Relaxed structures: R-3m KPrS2(10-14) on Fd-3m Ge(110)

2 cells of KPrS2(10-14) on 3 of Ge(110), with [1-210] along [1-10]; the film is strained by −3.2% and −4.9% in the plane and +2.1% along its normal. The learned potential PET-MAD placed the film on the substrate, for up to three pairs of terminations. DFT then relaxed up to 6 Å on each side of the interface, with the rest of the substrate held and the rest of the film rigid, and the same atoms of each slab alone.

The interface (66 Ge, 6 H, 12 K, 12 Pr and 24 S atoms), relaxed in r2SCAN+rVV10:
120
Lattice="4.0008 0 0 0 16.974 0 0 0 53.76" pbc="T T F"
H 0.011 1.942 6.78
H 2.002 5.136 6.776
H 0.011 7.6 6.78
H 2.002 10.793 6.776
H 0.011 13.258 6.78
H 2.002 16.451 6.776
Ge 0.004 2.852 8.022
Ge 2.004 4.229 8.022
Ge 0.004 8.509 8.022
Ge 2.004 9.887 8.022
Ge 0.004 14.168 8.022
Ge 2.004 15.545 8.022
Ge 2.004 0.001 9.993
Ge 0.004 1.418 9.993
Ge 2.004 5.659 9.993
Ge 0.004 7.076 9.993
Ge 2.004 11.317 9.993
Ge 0.004 12.734 9.993
Ge 0.002 2.829 11.996
Ge 2.003 4.246 11.995
Ge 0.002 8.487 11.996
Ge 2.003 9.904 11.995
Ge 0.002 14.145 11.996
Ge 2.003 15.562 11.995
Ge 2 0 13.996
Ge 0 1.415 13.996
Ge 2 5.658 13.996
Ge 0 7.072 13.996
Ge 2 11.316 13.996
Ge 0 12.73 13.996
Ge 0 2.829 15.996
Ge 2 4.244 15.996
Ge 0 8.487 15.996
Ge 2 9.902 15.996
Ge 0 14.145 15.996
Ge 2 15.559 15.996
Ge 2 0 17.997
Ge 0 1.415 17.997
Ge 2 5.658 17.997
Ge 0 7.072 17.997
Ge 2 11.316 17.997
Ge 0 12.73 17.997
Ge 0 2.829 19.997
Ge 2 4.244 19.997
Ge 0 8.487 19.997
Ge 2 9.902 19.997
Ge 0 14.145 19.997
Ge 2 15.559 19.997
Ge 2 0 21.998
Ge 0 1.415 21.998
Ge 2 5.658 21.998
Ge 0 7.072 21.998
Ge 2 11.316 21.998
Ge 0 12.73 21.998
Ge 0.016 2.85 23.976
Ge 2.007 4.261 24.016
Ge 3.995 8.456 24.024
Ge 2.002 9.879 23.985
Ge 0.003 14.134 24.028
Ge 2.005 15.547 23.988
Ge 2.082 0.042 25.914
Ge 0.049 1.457 25.957
Ge 3.93 7.016 26.012
Ge 2.016 11.339 25.995
Ge 1.929 5.584 26.109
Ge 0.039 12.75 26.089
Ge 1.876 9.505 27.533
Ge 0.352 14.399 27.931
Ge 1.851 3.928 27.969
Ge 2.276 15.902 28.068
Ge 3.894 2.471 28.176
Ge 3.872 8.277 28.181
S 1.403 4.99 30.119
S 0.897 13.409 30.113
K 3.167 10.975 30.47
Pr 3.371 6.841 30.926
Pr 2.998 15.374 30.94
K 3.048 2.59 31.245
S 1.347 8.768 31.399
S 0.986 0.272 31.465
S 3.225 6.515 33.799
S 3.107 14.995 33.841
Pr 1.213 8.517 34.191
K 1.149 12.726 34.18
Pr 1.119 16.966 34.226
K 1.181 4.291 34.35
S 3.133 2.003 34.464
S 3.2 10.474 34.461
S 1.169 8.43 37.124
S 1.169 16.917 37.124
Pr 3.167 1.938 37.324
K 3.168 6.182 37.323
Pr 3.167 10.425 37.324
K 3.168 14.669 37.323
S 1.166 3.935 37.526
S 1.166 12.422 37.526
S 3.17 1.897 40.22
S 3.17 10.384 40.22
Pr 1.167 3.892 40.42
K 1.168 8.136 40.419
Pr 1.167 12.379 40.42
K 1.168 16.623 40.419
S 3.166 5.889 40.622
S 3.166 14.376 40.622
S 1.17 3.944 43.35
S 1.17 12.431 43.35
K 3.17 1.703 43.557
Pr 3.168 5.91 43.553
K 3.17 10.19 43.557
Pr 3.168 14.397 43.553
S 1.167 7.925 43.689
S 1.167 16.412 43.689
S 3.173 6.029 46.448
S 3.173 14.516 46.448
Pr 1.169 8.054 46.516
Pr 1.169 16.541 46.516
S 3.17 1.429 46.822
K 1.173 3.722 46.764
S 3.17 9.916 46.822
K 1.173 12.21 46.764

The strained slab of R-3m KPrS2(10-14) alone (12 K, 12 Pr and 24 S atoms), relaxed in r2SCAN+rVV10:
48
Lattice="4.0008 0 0 0 16.974 0 0 0 30.24" pbc="T T F"
K 3.205 2.3 7.222
S 1.204 4.615 7.211
K 3.205 10.787 7.21
S 1.204 13.102 7.209
Pr 3.204 6.463 7.591
S 1.204 8.476 7.593
Pr 3.204 14.95 7.591
S 1.204 16.963 7.593
S 3.204 6.574 10.363
S 3.204 15.06 10.363
Pr 1.203 0.096 10.472
K 1.203 4.287 10.478
Pr 1.203 8.584 10.471
K 1.203 12.773 10.476
S 3.204 2.041 10.675
S 3.204 10.528 10.675
S 1.204 0.047 13.375
S 1.204 8.534 13.375
Pr 3.203 2.042 13.574
K 3.203 6.286 13.574
Pr 3.203 10.528 13.574
K 3.203 14.773 13.574
S 1.201 4.039 13.776
S 1.201 12.526 13.776
S 3.205 2.002 16.471
S 3.205 10.489 16.471
Pr 1.202 3.996 16.671
K 1.203 8.24 16.67
Pr 1.202 12.483 16.671
K 1.203 16.727 16.67
S 3.201 5.993 16.873
S 3.201 14.48 16.873
S 1.205 4.048 19.601
S 1.205 12.535 19.601
K 3.205 1.807 19.808
Pr 3.204 6.014 19.804
K 3.205 10.294 19.808
Pr 3.204 14.501 19.804
S 1.202 8.029 19.939
S 1.202 16.516 19.939
S 3.208 6.133 22.699
S 3.208 14.62 22.699
Pr 1.204 8.158 22.766
Pr 1.204 16.645 22.766
K 1.208 3.826 23.015
K 1.208 12.313 23.015
S 3.205 1.533 23.073
S 3.205 10.02 23.073
